Relaxed structures: amorphous SiO2/HfO2 with an oxide layer of 75% Li and 25% Ti

Each slab has the added oxide between SiO2 below and HfO2 above. Learned potentials melted, quenched and relaxed it. DFT then relaxed only its middle, for up to 12 steps.

A slab (Hf24Li6O103Si24Ti2), relaxed in r2SCAN:
159
Lattice="10.5 0 0 0 10.5 0 0 0 28" pbc="T T F"
O 6.88 1.986 5.37
O 9.453 3.037 5.36
O 0.9 5.006 5.464
O 8.8 5.603 5.585
O 7.811 8.13 5.606
O 8.746 0.333 5.743
O 3.539 5.602 5.762
Si 8.409 1.913 5.946
O 6.226 5.941 5.864
O 4.389 0.881 6.023
Si 9.922 4.499 5.98
O 1.839 7.519 5.974
O 4.967 3.49 6.069
Si 2.026 5.938 6.227
Si 7.684 6.596 6.207
Si 5.539 1.998 6.293
O 10.185 8.838 6.293
O 2.057 10.131 6.275
Si 4.941 5.082 6.38
Si 8.664 9.329 6.354
Si 1.22 8.806 6.717
Si 3.386 0.126 7.064
O 8.416 2.32 7.517
O 10.035 4.465 7.609
O 5.978 1.661 7.839
O 1.813 5.718 7.828
O 7.998 6.759 7.821
O 3.985 9.291 7.75
O 8.048 9.364 7.874
O 4.933 5.23 7.984
O 3.024 1.074 8.308
O 1.264 8.725 8.339
O 1.68 3.224 8.406
Si 0.859 4.606 8.523
O 5.887 7.891 8.533
Si 7.259 2.281 8.633
Si 7.469 8.053 8.673
Si 4.512 8.521 9.051
Si 2.851 2.401 9.156
O 4.236 3.178 9.294
O 6.791 3.728 9.261
Si 5.277 4.386 9.304
O 10.225 0.148 9.544
O 3.566 7.322 9.593
Si 0.734 9.365 9.726
O 7.775 1.295 9.789
O 0.472 4.874 10.104
O 7.839 7.925 10.219
O 4.872 9.488 10.306
O 10.383 8.201 10.499
Si 9.116 0.808 10.576
O 5.023 5.33 10.59
O 2.442 2.089 10.651
O 1.973 9.798 10.659
Si 3.932 6.49 10.947
Li 9.41 3.719 11.151
Si 8.97 8.421 11.248
O 9.603 1.979 11.511
O 2.547 5.844 11.503
Si 1.132 5.112 11.621
O 8.731 10.014 11.551
Si 4.927 9.121 11.907
O 4.558 7.513 12.015
Si 2.348 2.431 12.213
O 1.271 3.663 12.329
Si 2.14 10.036 12.27
O 10.461 5.795 12.484
O 6.294 9.465 12.596
O 3.715 9.946 12.628
O 1.651 1.046 12.748
O 8.78 7.688 12.668
O 3.68 2.828 12.968
O 1.215 9.003 13.019
Li 10.284 1.252 13.129
Si 9.553 6.581 13.623
Hf 7.803 9.889 13.897
O 9.749 10.315 14.168
O 8.601 5.514 14.366
O 5.493 4.556 14.613
O 10.498 7.318 14.696
Ti 0.605 9.097 14.825
O 7.081 0.834 14.895
Hf 3.988 3.22 14.929
O 7.629 8.384 15.099
O 2.885 1.518 15.407
Li 1.929 6.783 15.357
O 2.579 4.472 15.469
O 2.228 8.77 15.46
Li 3.695 10.136 15.508
Li 9.576 3.927 15.637
Hf 7.045 5.009 15.621
O 7.782 3.253 15.922
O 5.206 2.701 16.585
O 0.369 10.182 16.616
O 0.425 3.116 16.733
O 5.579 9.935 16.731
Hf 6.943 1.486 16.804
O 6.273 6.536 16.832
Hf 1.664 1.341 16.974
O 1.122 6.215 16.965
Hf 7.136 8.516 16.989
Ti 1.935 4.561 17.229
O 8.088 10.283 17.433
Li 2.074 8.665 17.492
O 8.979 5 17.701
O 2.879 0.035 17.815
O 3.598 5.084 17.913
O 8.89 7.957 17.851
O 2.683 2.815 17.983
O 3.683 8.006 18.131
O 8.153 2.151 18.257
Hf 10.186 6.484 18.349
Hf 9.864 9.896 18.336
Hf 9.72 3.198 18.423
Hf 4.944 6.511 18.406
Hf 4.565 9.835 18.442
Hf 4.598 3.155 18.465
O 0.373 1.245 18.791
O 5.585 1.298 18.791
O 5.884 4.68 18.948
O 0.664 8.346 18.895
O 6.104 8.289 18.901
O 0.765 4.705 18.952
O 4.712 3.015 20.547
O 9.961 3.01 20.539
O 4.712 6.515 20.546
O 9.96 6.514 20.539
O 4.713 10.018 20.547
O 9.962 10.015 20.543
O 1.992 3.017 20.734
O 7.241 3.017 20.741
O 1.991 6.515 20.739
O 7.241 6.519 20.746
O 1.993 10.014 20.738
O 7.242 10.02 20.741
Hf 0.877 1.264 21.02
Hf 6.127 1.268 21.03
Hf 0.879 4.763 21.021
Hf 6.129 4.767 21.031
Hf 0.879 8.265 21.023
Hf 6.13 8.269 21.029
Hf 3.463 3.015 22.13
Hf 8.717 3.015 22.128
Hf 3.465 6.514 22.131
Hf 8.719 6.515 22.131
Hf 3.465 10.015 22.13
Hf 8.716 10.017 22.13
O 2.32 1.267 22.546
O 4.763 1.265 22.507
O 10.015 1.266 22.499
O 4.763 4.766 22.505
O 10.015 4.763 22.496
O 4.763 8.264 22.502
O 10.015 8.26 22.498
O 7.571 1.268 22.555
O 2.32 4.765 22.551
O 7.573 4.766 22.557
O 2.321 8.266 22.552
O 7.573 8.271 22.556

A slab (Hf24Li6O103Si24Ti2), relaxed in r2SCAN:
159
Lattice="10.5 0 0 0 10.5 0 0 0 28" pbc="T T F"
O 8.882 0.385 5.093
O 0.942 1.291 5.187
O 3.593 0.827 5.32
O 0.524 9.231 5.316
O 6.196 0.616 5.405
O 0.556 6.672 5.547
Si 10.387 0.167 5.673
O 2.601 3.229 5.829
Si 7.65 1.052 5.939
Si 2.325 1.642 5.929
O 7.774 2.646 5.886
O 9.667 4.363 6.044
O 2.803 8.039 6.052
O 5.389 7.23 6.235
Si 1.197 8.036 6.168
Si 4.857 0.524 6.304
O 7.023 5.058 6.309
O 4.294 5.002 6.64
Si 0.125 5.529 6.614
Si 8.195 3.984 6.665
Si 5.708 5.776 6.897
Si 4.173 8.086 6.913
Si 2.924 4.26 7.044
O 4.696 9.592 7.005
O 10.269 0.291 7.284
O 1.544 5.079 7.274
O 7.701 0.554 7.491
O 2.305 1.253 7.532
O 4.858 1.587 7.562
O 9.619 6.216 7.708
O 0.794 8.129 7.766
O 8.791 8.791 8.188
Si 8.999 10.402 8.193
O 8.339 3.732 8.262
Si 3.509 1.893 8.439
O 3.242 3.494 8.449
O 3.883 7.493 8.406
Si 9.894 7.629 8.444
O 5.988 5.991 8.485
O 0.209 4.152 9.463
Si 4.934 6.78 9.468
Si 9.184 3.928 9.65
O 9.078 0.346 9.714
Li 1.867 4.724 9.722
O 3.418 1.223 9.922
O 10.405 7.598 9.972
Li 5.584 10.19 10.016
O 6.582 1.176 10.302
O 5.753 7.957 10.258
O 4.144 5.834 10.513
O 1.238 10.135 10.491
O 8.77 2.679 10.627
Si 8.111 1.206 10.722
O 8.5 5.071 10.711
Si 2.193 0.837 11.044
Si 0.435 8.779 11.036
Li 5.475 2.144 11.345
O 1.413 2.205 11.364
O 2.373 4.659 11.578
Li 8.619 7.162 11.587
O 9.517 8.991 11.727
Si 5.692 8.201 11.913
O 5.174 9.758 11.887
O 1.435 8.087 12.061
Si 1.36 3.577 12.248
Si 8.742 4.496 12.238
Si 3.718 5.728 12.204
O 8.295 0.702 12.27
O 2.97 0.43 12.386
O 10.278 3.933 12.458
O 4.736 7.094 12.524
O 7.189 8.217 12.504
O 7.639 3.522 12.99
Si 4.437 0.175 13.06
O 8.761 5.875 13.123
O 5.182 1.634 13.205
O 4.526 4.589 13.174
Ti 8.396 9.548 13.167
O 2.637 6.266 13.422
Li 8.83 1.935 13.659
O 1.899 3.395 13.798
Hf 1.145 7.723 14.001
O 0.022 1.257 14.201
Hf 5.941 3.363 14.244
O 9.964 8.949 14.259
O 4.309 9.713 14.31
O 7.468 10.109 14.59
O 0.473 6.146 14.944
Hf 3.092 5.028 15.005
Ti 0.738 2.614 15.138
Hf 9.116 5.393 15.054
O 6.931 4.953 15.293
O 1.905 8.923 15.397
O 9.672 3.551 15.453
O 4.455 3.69 15.621
O 4.112 6.593 15.787
Hf 0.066 10.281 15.755
O 6.353 2.068 15.921
Hf 3.945 8.691 16.042
O 1.386 1.304 16.329
O 1.843 4.044 16.28
O 6.036 8.405 16.264
O 8.953 0.888 16.372
Hf 6.628 10.482 16.402
O 8.563 6.646 16.487
Li 3.199 1.06 16.69
Hf 6.413 6.466 16.672
O 4.647 10.429 16.812
O 9.915 9.164 17.282
Hf 5.378 3.244 17.436
O 5.427 5.148 17.77
Hf 8.77 1.896 18.049
O 3.561 2.28 18.032
O 3.094 8.142 17.969
Hf 1.855 3.424 18.163
O 0.615 6.808 18.213
Hf 9.29 7.627 18.188
O 7.342 0.231 18.319
O 0.046 2.738 18.316
O 7.268 3.183 18.332
O 7.228 7.152 18.443
O 2.76 5.366 18.468
Si 2.172 6.91 18.534
O 5.047 3.43 19.625
O 5.056 10.476 19.616
O 4.923 6.999 19.78
O 8.621 8.617 19.974
O 8.506 1.681 20.076
O 8.446 5.252 20.086
O 2.462 7.169 20.144
O 2.653 -0.001 20.192
Hf 4.036 1.635 20.195
O 2.574 3.412 20.155
Hf 4.159 5.212 20.192
Hf 4.06 8.803 20.189
Hf 6.982 3.484 20.436
Hf 6.981 6.987 20.436
Hf 6.981 10.485 20.439
O 6.091 1.735 21.061
O 0.067 3.475 21.093
O 6.093 5.235 21.054
O 0.066 6.98 21.095
O 6.091 8.735 21.063
O 0.065 10.479 21.104
Hf 9.503 1.733 21.809
Hf 9.505 5.233 21.796
Hf 9.503 8.733 21.805
O 3.144 1.731 21.982
Hf 1.817 3.48 22.029
O 3.146 5.235 21.981
Hf 1.818 6.981 22.031
O 3.148 8.733 21.992
Hf 1.818 10.479 22.035
O 8.289 3.482 22.156
O 8.287 6.977 22.151
O 8.287 10.479 22.162
O 0.778 1.733 22.878
O 0.778 5.228 22.869
O 0.777 8.727 22.876

A slab (Hf24Li6O103Si24Ti2), relaxed in r2SCAN:
159
Lattice="10.5 0 0 0 10.5 0 0 0 28" pbc="T T F"
O 8.595 2.858 5.347
O 0.786 3.398 5.523
O 10.207 0.818 5.611
O 5.875 2.416 5.668
O 2.65 5.409 5.685
O 3.262 2.797 5.821
Si 10.053 2.413 5.949
O 3.583 8.041 5.895
O 1.741 9.798 5.887
O 4.184 0.282 6.107
Si 7.246 3.088 6.248
Si 2.167 3.931 6.226
O 9.866 8.601 6.305
Si 4.482 1.883 6.352
Si 0.245 10.005 6.421
O 7.181 4.684 6.53
O 5.073 6.066 6.459
Si 3.532 6.531 6.499
O 7.477 7.368 6.496
Si 3.209 9.513 6.482
Si 6.567 6.095 7.033
Si 8.673 8.107 7.329
O 10.048 2.59 7.559
O 7.49 2.323 7.657
O 4.572 2.184 7.941
O 2.063 4.099 7.86
O 2.935 6.519 8.019
O 0.291 10.341 8.011
O 3.147 9.309 8.085
O 8.343 9.506 8.124
Si 8.811 2.454 8.579
O 8.938 7.068 8.598
O 6.499 6.269 8.654
Si 2.335 5.307 8.931
Si 9.527 10.202 9.021
O 8.802 1.1 9.483
Si 4.617 1.763 9.459
O 4.918 0.148 9.578
O 8.637 3.706 9.554
Si 7.724 6.775 9.632
Si 3.647 9.575 9.589
O 3.667 4.955 9.84
O 1.183 5.47 10.104
O 3.255 2.101 10.2
O 5.83 2.513 10.182
O 4.28 8.246 10.222
Li 7.005 0.074 10.308
O 9.916 9.384 10.31
O 6.977 8.035 10.368
O 2.435 10.166 10.458
O 0.703 1.817 10.569
O 8.414 5.888 10.785
Si 2.104 1.21 10.936
Li 0.579 3.554 11.118
Si 8.373 4.285 11.057
Si 5.538 7.859 11.154
Si 4.058 5.324 11.372
Li 9.592 1.391 11.49
O 5.347 6.31 11.515
Si 5.775 3.072 11.716
O 6.946 4.142 11.758
Si 1.247 5.973 11.776
O 0.426 7.325 11.936
O 7.988 10.219 11.919
O 9.364 3.471 12.001
O 2.848 6.148 12.038
O 4.444 3.912 12.095
Hf 9.82 8.95 12.306
O 5.662 8.884 12.406
O 2.428 1.275 12.543
O 6.119 1.763 12.57
O 0.815 4.742 12.723
O 0.002 0.281 12.804
Si 7.074 9.453 12.998
O 8.056 8.189 13.35
Si 1.297 0.868 13.641
Si 6.805 1.66 14.065
Hf 9.918 3.824 14.078
O 8.29 2.312 14.173
O 9.278 5.715 14.336
O 10.304 8.692 14.332
O 6.805 10.465 14.261
O 0.662 2.197 14.363
Li 9.399 0.886 14.574
O 1.827 10.289 14.675
Ti 9.107 7.381 14.928
O 5.737 2.401 14.975
Li 3.829 2.235 15.208
O 7.684 7.495 16.133
O 2.565 3.485 16.231
O 10.276 3.95 16.244
O 9.682 0.293 16.256
Hf 0.742 9.542 16.255
O 4.472 0.564 16.467
O 7.517 4.344 16.487
O 10.271 7.593 16.484
O 5.029 4.407 16.601
O 5.063 7.752 16.552
O 7.097 0.831 16.693
Hf 5.946 9.656 16.84
O 1.593 0.855 16.945
Hf 6.272 2.712 16.945
Hf 6.289 6.002 16.93
Ti 1.129 2.612 16.98
Li 0.779 5.943 16.982
O 2.376 9.104 17.506
O 2.506 6.017 17.665
Hf 3.515 4.254 17.933
Hf 8.711 0.636 17.986
Hf 3.307 0.701 18.044
Hf 8.964 4.226 17.96
Hf 3.605 7.628 18.027
Hf 8.918 7.697 18.056
O 7.555 9.328 18.087
O 7.764 2.553 18.311
O 7.645 6.058 18.343
O 4.867 2.441 18.406
O 10.226 2.483 18.39
O 10.135 9.452 18.437
O 2.325 2.615 18.48
O 10.15 5.909 18.485
O 4.952 6.002 18.519
O 4.808 9.536 18.498
O 3.758 0.718 20.126
O 9.008 0.723 20.12
O 3.754 4.221 20.124
O 9.003 4.223 20.121
O 3.756 7.721 20.127
O 9.006 7.715 20.124
O 1.034 0.716 20.322
O 6.285 0.718 20.313
O 1.031 4.218 20.327
O 6.281 4.218 20.314
O 1.033 7.712 20.325
O 6.283 7.718 20.315
Hf 5.168 2.467 20.605
Hf 10.419 2.467 20.608
Hf 5.167 5.968 20.604
Hf 10.417 5.965 20.614
Hf 5.167 9.468 20.608
Hf 10.421 9.465 20.607
Hf 2.505 0.715 21.712
Hf 7.755 0.718 21.703
Hf 2.506 4.215 21.713
Hf 7.752 4.217 21.705
Hf 2.505 7.714 21.714
Hf 7.752 7.716 21.706
O 1.356 2.466 22.138
O 3.798 2.467 22.078
O 6.604 2.467 22.131
O 9.046 2.47 22.076
O 1.358 5.965 22.145
O 3.801 5.968 22.08
O 6.605 5.968 22.13
O 9.046 5.966 22.085
O 1.356 9.464 22.137
O 3.798 9.47 22.083
O 6.606 9.468 22.132
O 9.046 9.47 22.074

A slab (Hf24Li6O103Si24Ti2), relaxed in r2SCAN:
159
Lattice="10.5 0 0 0 10.5 0 0 0 28" pbc="T T F"
O 2.804 2.815 5.407
O 8.186 3.61 5.388
O 4.209 0.537 5.618
O 5.684 2.677 5.554
O 9.304 6.249 5.645
O 0.268 4.088 5.728
O 7.726 0.898 5.772
O 0.856 7.983 5.829
Si 4.201 2.12 5.98
Si 7.235 2.443 6.063
Si 9.264 4.665 6.061
O 3.549 8.567 6.138
O 8.827 8.846 6.071
O 6.186 9.282 6.05
Si 1.425 3.113 6.298
Si 9.853 7.605 6.381
Si 4.667 9.713 6.439
Si 7.643 9.903 6.464
O 0.707 1.694 6.692
Si 2.077 8.446 6.813
O 1.689 9.894 7.418
O 4.124 2.274 7.586
O 8.797 4.752 7.616
O 7.365 2.613 7.685
O 1.978 3.761 7.684
Si 0.971 0.713 7.975
O 2.145 7.383 8.046
O 10.065 7.369 8.007
O 4.688 10.034 8.027
O 7.71 10.076 8.074
Si 2.926 2.761 8.553
Si 7.881 3.848 8.603
O 10.11 0.345 8.738
O 6.696 5.134 8.835
O 1.993 1.491 8.982
Si 0.854 7.152 9.01
O 5.489 7.729 9.204
Si 8.749 10.187 9.301
Si 4.781 9.208 9.425
O 0.788 5.654 9.6
O 3.637 3.481 9.817
Si 6.143 6.324 9.78
O 8.363 3.553 10.073
O 0.857 8.256 10.132
O 8.812 8.787 10.137
O 3.338 9.125 10.158
O 5.703 10.162 10.334
O 8.147 0.718 10.424
O 5.008 5.632 10.693
O 7.316 6.804 10.865
O 0.862 3.297 10.994
Si 1.053 4.918 11.023
Si 1.928 9.112 10.963
Li 9.238 2.332 11.073
Si 3.96 4.481 11.058
Si 6.842 0.225 11.295
O 1.129 10.471 11.268
Si 8.119 8.107 11.446
O 2.588 5.209 11.458
Li 7.807 4.616 11.588
O 3.409 1.324 11.691
Hf 1.491 1.707 12.069
O 0.147 5.626 12.129
O 7.297 9.38 12.139
O 6.419 1.43 12.234
O 2.087 8.281 12.324
O 4.553 3.757 12.419
O 8.897 7.655 12.795
O 10.146 1.833 13.028
Hf 4.638 1.651 13.116
O 8.653 4.375 13.357
O 6.242 5.746 13.604
Hf 9.703 6.023 13.767
O 2.422 2.025 13.93
Si 2.159 8.238 13.903
Li 7.91 9.033 13.985
O 5.008 10.444 14.121
Ti 4.82 4.666 14.204
O 3.738 8.07 14.206
O 3.205 5.295 14.362
Hf 9.537 2.987 14.473
O 1.12 7.079 14.534
O 5.35 2.861 14.724
O 6.32 8.184 14.727
O 1.531 9.492 14.713
Si 4.879 9.021 14.849
O 0.108 4.636 15.042
Si 6.607 6.569 14.976
O 8.18 6.449 15.435
Si 2.172 2.077 15.527
O 0.548 2.238 15.906
O 8.153 2.672 15.893
Hf 1.844 5.461 15.898
O 5.412 5.854 15.857
O 2.851 3.488 16.083
Ti 6.413 2.154 16.203
O 9.319 9.709 16.245
O 3.043 0.986 16.298
Hf 0.521 8.709 16.274
O 4.581 9.122 16.413
O 0.067 6.838 16.884
O 2.877 6.767 16.921
O 6.768 0.524 17.063
O 5.652 3.107 17.412
Hf 4.762 6.734 17.721
O 6.764 6.996 17.702
O 1.59 9.493 17.699
O 1.468 4.541 17.814
Hf 8.683 6.603 17.785
Hf 3.496 10.121 17.792
Hf 0.067 3.098 17.852
Hf 8.361 10.266 17.919
Hf 3.336 3.128 18.075
O 1.58 2.009 18.348
O 9.48 1.324 18.506
O 9.284 4.784 18.48
O 4.171 1.356 18.649
O 4.237 4.952 18.592
Li 1.697 6.419 18.604
O 9.164 8.446 18.568
O 4.247 8.427 18.687
Li 0.898 0.318 18.783
Li 6.69 3.42 18.92
O 2.82 3.173 20.224
O 8.071 3.181 20.227
O 2.826 6.679 20.223
O 8.074 6.677 20.229
O 2.824 10.184 20.228
O 8.075 10.178 20.228
O 0.099 3.179 20.424
O 5.349 3.176 20.421
O 0.102 6.677 20.417
O 5.352 6.679 20.425
O 0.101 10.177 20.426
O 5.354 10.178 20.419
Hf 4.234 1.426 20.712
Hf 9.487 1.427 20.712
Hf 4.238 4.927 20.707
Hf 9.485 4.928 20.712
Hf 4.239 8.429 20.709
Hf 9.487 8.427 20.712
Hf 1.573 3.176 21.811
Hf 6.82 3.176 21.812
Hf 1.573 6.676 21.807
Hf 6.824 6.677 21.815
Hf 1.573 10.177 21.813
Hf 6.822 10.177 21.811
O 0.424 1.428 22.239
O 2.866 1.429 22.187
O 5.673 1.427 22.238
O 8.114 1.43 22.183
O 0.426 4.93 22.237
O 2.868 4.926 22.177
O 5.675 4.927 22.236
O 8.117 4.929 22.187
O 0.426 8.425 22.238
O 2.867 8.429 22.179
O 5.676 8.431 22.239
O 8.117 8.427 22.185

A slab (Hf24Li6O103Si24Ti2), relaxed in r2SCAN:
159
Lattice="10.5 0 0 0 10.5 0 0 0 28" pbc="T T F"
O 7.322 1.73 5.436
O 6.641 9.567 5.515
O 9.236 10.458 5.544
O 7.495 7.1 5.702
O 0.609 8.67 5.66
O 7.77 4.581 5.753
O 1.306 0.767 5.904
Si 7.697 0.242 5.988
O 10.034 6.24 5.967
O 4.83 7.526 6.103
O 2.22 6.694 6.161
Si 6.352 8.117 6.247
Si 0.179 10.134 6.199
Si 7.357 3.101 6.342
Si 8.454 5.959 6.344
O 3.028 2.708 6.374
O 4.219 4.967 6.464
Si 0.727 7.261 6.461
Si 3.73 6.478 6.728
O 5.844 3.1 6.959
Si 1.938 1.7 7.076
Si 4.263 3.494 7.13
O 8.655 2.882 7.271
O 7.672 0.173 7.622
O 6.643 8.289 7.83
O 0.143 10.117 7.829
O 0.671 2.4 7.877
O 8.443 6.073 7.977
O 0.541 7.594 8.062
O 2.887 0.908 8.163
O 3.634 6.554 8.325
Si 9.725 2.888 8.458
Si 7.491 9.409 8.631
O 3.903 3.24 8.723
Si 0.024 8.908 8.91
O 10.012 4.357 9.093
O 8.911 8.823 9.179
Si 3.448 1.812 9.408
Si 8.751 5.37 9.42
O 9.14 1.978 9.601
O 7.392 4.573 9.842
Li 1.506 5.259 9.812
Si 4.025 7.06 9.797
O 4.278 8.667 9.797
O 6.643 9.826 9.972
O 4.581 0.883 10.097
O 0.99 9.049 10.154
O 5.352 6.279 10.298
O 2.317 2.22 10.478
Si 5.096 9.885 10.478
Li 7.581 2.448 10.559
O 2.684 6.644 10.567
O 9.148 6.18 10.81
Si 6.17 5.003 10.899
Li 9.866 1.122 10.991
O 5.398 3.704 11.26
O 1.766 4.599 11.61
Si 1.827 3.004 11.819
Si 0.837 9.162 11.79
O 10.077 10.07 12.02
O 0.321 2.481 12.078
O 4.911 9.725 12.096
O 6.995 5.646 12.205
O 8.27 1.979 12.263
O 2.29 9.723 12.346
Si 8.625 5.854 12.374
Ti 2.155 6.386 12.368
O 0.821 7.601 12.366
Li 4.756 2.714 12.529
Li 8.51 0.144 12.863
Si 9.443 2.817 12.919
O 9.296 4.459 12.896
O 3.627 7.451 12.856
Si 3.661 9.069 12.941
O 2.844 2.564 13.004
O 8.723 6.945 13.582
O 2.05 5.644 14.106
Li 6.418 5.899 14.075
O 9.754 2.206 14.403
O 5.051 2.671 14.375
O 3.804 9.426 14.54
O 6.782 9.421 14.455
O 9.636 9.945 14.608
O 1.489 0.92 14.936
Hf 3.131 2.04 14.902
O 7.238 4.283 14.981
Hf 8.409 8.42 15.05
Si 10.372 0.842 15.068
Si 6.276 3.026 15.367
O 6.963 1.595 15.627
O 6.952 6.867 15.712
Ti 1.899 5.456 15.834
O 3.006 3.773 15.869
Hf 6.123 10.349 16.009
O 0.185 4.793 16.086
Hf 8.535 5.386 16.232
O 4.053 6.579 16.256
Hf 3.288 8.473 16.259
O 3.997 0.771 16.436
O 1.579 7.326 16.388
O 9.415 7.277 16.512
O 10.076 0.906 16.637
O 5.64 3.537 16.85
O 7.775 9.642 16.852
O 5.13 8.768 17.225
O 8.78 3.691 17.315
Hf 5.734 6.796 17.337
Hf 3.661 3.867 17.842
O 1.959 2.405 17.854
O 2.038 5.04 17.884
O 7.312 5.578 17.864
O 2.429 9.355 17.853
Hf 0.291 3.76 18.005
Hf 0.308 7.425 17.988
Hf 8.909 0.396 18.084
Hf 2.944 0.759 18.197
O 7.331 1.608 18.349
Hf 7.054 3.515 18.371
O 4.755 5.406 18.605
O 10.078 5.649 18.634
O 9.913 9.093 18.626
O 4.405 2.113 18.704
O 9.978 2.065 18.784
O 0.834 0.318 20.266
O 6.083 0.319 20.255
O 0.832 3.816 20.262
O 6.081 3.821 20.255
O 0.834 7.322 20.261
O 6.082 7.318 20.253
O 3.555 0.322 20.448
O 3.552 3.819 20.447
O 8.805 7.322 20.45
O 8.808 0.319 20.455
O 8.806 3.82 20.455
O 3.556 7.32 20.455
Hf 4.671 2.071 20.735
Hf 9.923 2.07 20.747
Hf 4.669 5.569 20.737
Hf 9.919 5.572 20.741
Hf 4.672 9.071 20.735
Hf 9.924 9.07 20.746
Hf 2.09 0.319 21.847
Hf 7.335 0.318 21.841
Hf 2.085 3.818 21.845
Hf 7.333 3.819 21.842
Hf 2.085 7.319 21.846
Hf 7.332 7.319 21.84
O 0.791 2.071 22.223
O 6.039 2.072 22.208
O 0.788 5.574 22.213
O 6.035 5.57 22.212
O 0.793 9.069 22.221
O 6.04 9.07 22.209
O 3.235 2.07 22.264
O 8.48 2.069 22.268
O 3.23 5.565 22.266
O 8.478 5.572 22.265
O 3.236 9.073 22.265
O 8.482 9.067 22.268

A slab (Hf24Li6O103Si24Ti2), relaxed in r2SCAN:
159
Lattice="10.5 0 0 0 10.5 0 0 0 28" pbc="T T F"
O 9.89 1.242 5.33
O 2.17 0.05 5.371
O 4.675 0.869 5.396
O 7.197 1.579 5.573
O 4.207 8.718 5.733
O 5.341 3.475 5.851
Si 0.76 0.581 6.024
Si 3.661 10.243 6.001
Si 5.706 1.906 6.116
O 4.379 6.017 6.11
O 2.787 3.875 6.213
Si 8.631 1.666 6.324
Si 4.265 4.461 6.565
Si 4.683 7.5 6.723
O 0.191 9.733 6.73
O 1.183 1.843 6.949
O 8.65 3.185 6.913
O 0.354 4.46 6.881
O 6.298 7.531 6.985
Si 1.56 3.396 7.16
O 8.454 5.859 7.288
Si 9.352 4.511 7.516
O 8.646 0.603 7.566
O 3.704 10.429 7.626
O 5.608 1.663 7.733
Si 7.62 7.162 7.872
O 8.622 8.437 7.869
Si 9.533 9.768 7.873
O 3.813 7.754 8.079
O 4.452 4.374 8.19
Si 4.726 0.668 8.656
O 2.054 3.38 8.706
Li 5.992 3.436 8.747
O 9.582 4.357 9.113
O 10.312 9.961 9.25
O 5.868 10.161 9.308
O 7.099 6.884 9.362
O 2.689 5.805 9.451
Si 3.214 7.303 9.539
Si 3.227 4.269 9.613
O 3.926 1.241 9.925
Li 8.735 2.906 10.031
Li 0.662 3.235 10.055
O 7.086 3.591 10.175
O 1.929 8.095 10.248
Li 9.219 5.806 10.361
O 4.558 7.425 10.449
O 8.229 0.041 10.611
Si 9.876 0.26 10.603
O 4.603 4.12 10.553
O 10.155 1.793 10.661
Si 6.137 7.177 10.654
Si 6.688 10.141 10.736
O 2.267 3.839 11.003
Si 6.096 4.258 11.208
O 6.716 8.582 11.29
O 9.848 7.442 11.442
Si 0.775 8.225 11.422
Si 4.171 0.795 11.497
O 6.412 5.858 11.51
O 5.806 0.639 11.693
O 0.17 9.77 11.705
O 3.643 9.814 11.912
O 3.395 1.849 12.385
Si 2.692 3.327 12.473
O 6.178 3.593 12.67
O 1.571 7.744 12.836
Ti 8.756 8.562 12.999
O 1.326 3.237 13.302
O 3.718 4.212 13.325
O 8.102 10.081 13.288
O 4.719 7.163 13.39
Ti 3.798 8.738 13.377
O 7.476 7.474 13.703
Si 5.189 3.828 13.944
Li 9.366 0.54 14.334
Li 6.242 0.645 14.357
Si 6.004 7.526 14.377
Si 1.194 8.159 14.412
O 10.204 8.872 14.363
O 5.325 9.16 14.444
Si 0.382 3.534 14.553
O 10.243 5.019 14.559
O 2.529 9.07 14.64
O 9.935 2.228 14.714
O 5.225 2.385 14.705
O 5.565 5.196 14.753
O 1.032 7.325 15.804
O 6.202 7.385 16.007
O 1.059 3.518 16.102
O 8.87 0.231 16.394
O 6.166 0.329 16.376
O 0.855 0.253 16.474
O 3.673 0.309 16.543
O 3.688 3.843 16.498
Hf 10.099 5.552 16.523
O 3.771 7.306 16.522
O 9.01 7.296 16.498
O 6.172 3.761 16.701
O 9.035 3.812 16.695
Hf 4.987 5.469 16.697
Hf 4.892 9.149 16.748
Hf 10.13 9.091 16.743
Hf 10.159 1.955 16.785
Hf 4.992 2.074 16.764
O 1.155 5.57 17.819
Hf 2.314 3.774 17.922
Hf 2.268 0.297 17.966
Hf 7.498 0.296 17.96
Hf 7.573 3.799 18.049
Hf 2.389 7.24 17.963
Hf 7.606 7.288 17.997
O 6.393 5.719 18.128
O 1.136 8.864 18.068
O 6.38 8.977 18.114
O 1.137 2.082 18.209
O 6.398 1.966 18.304
O 8.896 1.947 18.428
O 3.64 2.068 18.421
O 8.916 5.609 18.444
O 3.65 9.054 18.432
O 8.929 9.075 18.416
O 3.638 5.528 18.453
O 2.506 0.296 20.105
O 7.756 0.293 20.099
O 2.515 3.789 20.104
O 7.766 3.782 20.1
O 2.508 7.298 20.108
O 7.76 7.292 20.101
O 5.034 0.291 20.301
O 10.284 0.293 20.299
O 5.043 3.79 20.292
O 10.293 3.79 20.293
O 5.035 7.293 20.302
O 10.286 7.292 20.299
Hf 3.922 2.042 20.588
Hf 9.172 2.042 20.585
Hf 3.926 5.54 20.589
Hf 9.177 5.538 20.583
Hf 3.919 9.044 20.593
Hf 9.171 9.043 20.585
Hf 1.255 0.293 21.689
Hf 6.507 0.291 21.686
Hf 1.259 3.79 21.687
Hf 6.51 3.787 21.683
Hf 1.257 7.292 21.69
Hf 6.51 7.29 21.686
O 0.108 2.046 22.114
O 2.55 2.043 22.062
O 5.36 2.043 22.113
O 7.8 2.037 22.058
O 0.113 5.54 22.113
O 2.554 5.541 22.058
O 5.365 5.538 22.113
O 7.805 5.536 22.052
O 0.108 9.043 22.113
O 2.549 9.047 22.065
O 5.361 9.041 22.116
O 7.801 9.042 22.056
